Relaxed structures from a DFT study of WCl5 adsorbed on AlN(0001), with NH2 on three in four of the top Al atoms and NH3 on the rest

They can include metastable forms and reference structures, such as a clean host or a free molecule. Learned potentials proposed many of the starting structures, and made any amorphous part.

A slab (Al48Cl5H36N60W, net moment 1 μB), relaxed in r2SCAN+rVV10 with the first 57 atoms held:
150
Lattice="10.7517 0 0 -5.3759 9.3113 0 0 0 33" pbc="T T F"
H 1.787 0.009 5
H -0.886 1.552 5
H 1.786 3.095 5
H 7.163 3.113 5
H 4.49 4.656 5
H 1.787 6.216 5
H 7.163 6.199 5
H -0.885 7.759 5
H 1.787 9.303 5
N 7.169 0.002 6.022
N 4.48 1.552 6.023
N 9.854 1.552 6.022
N 1.793 3.106 6.022
N 7.169 3.103 6.022
N -0.896 4.656 6.023
N 4.478 4.656 6.022
N -3.583 6.209 6.023
N 1.793 6.206 6.022
N -0.897 7.76 6.023
N 4.48 7.759 6.023
N -3.583 9.31 6.023
Al 3.621 0.063 6.587
Al 0.896 1.552 6.617
Al 6.199 1.552 6.587
Al 3.62 3.041 6.587
Al -1.755 3.167 6.587
Al 0.823 4.656 6.587
Al 6.272 4.656 6.617
Al -1.755 6.144 6.587
Al 3.62 6.271 6.587
Al 0.896 7.76 6.617
Al 6.199 7.759 6.587
Al 3.621 9.248 6.587
N 3.584 0 8.482
N 8.96 0 8.482
N 0.896 1.552 8.482
N 6.272 1.552 8.482
N -1.792 3.104 8.482
N 3.584 3.104 8.482
N 0.896 4.656 8.482
N 6.272 4.656 8.482
N -1.792 6.207 8.482
N 3.584 6.207 8.482
N -4.48 7.759 8.482
N 0.896 7.759 8.482
Al 1.792 0 9.07
Al 7.168 0 9.07
Al -0.896 1.552 9.07
Al 4.48 1.552 9.07
Al 1.792 3.104 9.07
Al 7.168 3.104 9.07
Al -0.896 4.656 9.07
Al 4.48 4.656 9.07
Al -3.584 6.207 9.07
Al 1.792 6.207 9.07
Al -0.896 7.759 9.07
Al 4.48 7.759 9.07
N 1.787 0.006 10.946
N 1.789 3.103 10.95
N 1.798 6.205 10.945
N 7.161 6.203 10.947
N -0.899 7.756 10.937
N 7.169 0.001 10.982
N -0.889 1.552 10.953
N 4.476 1.556 10.951
N 7.17 3.113 10.95
N -0.895 4.654 10.953
N 4.485 4.652 10.951
N 4.484 7.757 10.954
Al 6.259 1.583 11.541
Al 0.879 7.731 11.536
Al 0.903 1.557 11.592
Al -1.789 3.103 11.577
Al 3.574 3.111 11.578
Al 0.9 4.654 11.573
Al 6.269 4.659 11.596
Al -1.802 6.205 11.56
Al 3.593 6.198 11.576
Al -4.471 7.76 11.573
Al -1.8 9.308 11.556
Al 3.615 9.31 11.551
N 6.268 1.561 13.448
N 0.899 4.678 13.45
N -1.798 6.214 13.429
N -4.475 7.766 13.447
N 0.884 7.752 13.417
N -1.792 9.303 13.42
N 0.897 1.558 13.464
N -1.782 3.099 13.454
N 3.573 3.096 13.456
N 6.275 4.648 13.47
N 3.602 6.197 13.451
N 3.585 9.299 13.469
Al 1.779 9.302 13.73
Al 4.461 1.54 14.013
Al -0.897 4.668 14.006
Al 4.496 7.732 14.049
Al 1.8 0.008 14.087
Al -0.883 1.557 14.115
Al 1.776 3.116 14.108
Al 7.19 3.12 14.124
Al 4.487 4.632 14.116
Al -3.583 6.208 14.086
Al 1.813 6.222 14.083
Al -0.908 7.759 14.061
N 1.916 0.166 15.917
N 9.915 1.393 15.923
N 4.423 1.48 15.921
N 7.313 3.091 15.934
N 1.609 3.236 15.932
N 4.535 4.486 15.934
N -0.896 4.769 15.933
N 7.068 6.195 15.927
N 1.981 6.45 15.874
N -0.736 7.677 15.874
N 4.677 7.786 15.966
H 3.483 1.085 16.167
H -0.781 5.771 16.189
H 5.516 7.207 16.203
H 4.857 8.762 16.239
H 1.075 0.586 16.304
H 4.524 2.423 16.307
H -0.122 4.204 16.301
H -1.776 4.423 16.317
H 7.092 5.242 16.283
H 2.748 5.976 16.333
H 0.099 8.087 16.28
H 5.119 0.892 16.386
H -0.267 2.056 16.436
H 8.102 2.709 16.438
H 1.808 4.134 16.355
H 7.138 1.069 16.454
H 3.73 4.207 16.475
H 5.144 5.035 16.523
H -3.021 6.707 16.492
H 3.882 7.464 16.514
H -1.459 7.952 16.523
H -3.243 8.702 16.527
H 2.121 8.701 16.537
H 9.177 1.103 16.552
H 1.909 2.507 16.564
H 6.546 3.213 16.582
H 1.243 6.568 16.553
N 7.035 0.19 16.968
Cl 5.717 2.258 18.76
Cl 2.646 7.485 18.874
W 6.918 0.248 18.988
Cl 8.956 1.476 19.015
Cl -0.523 8.428 19.03
Cl 7.01 0.326 21.267
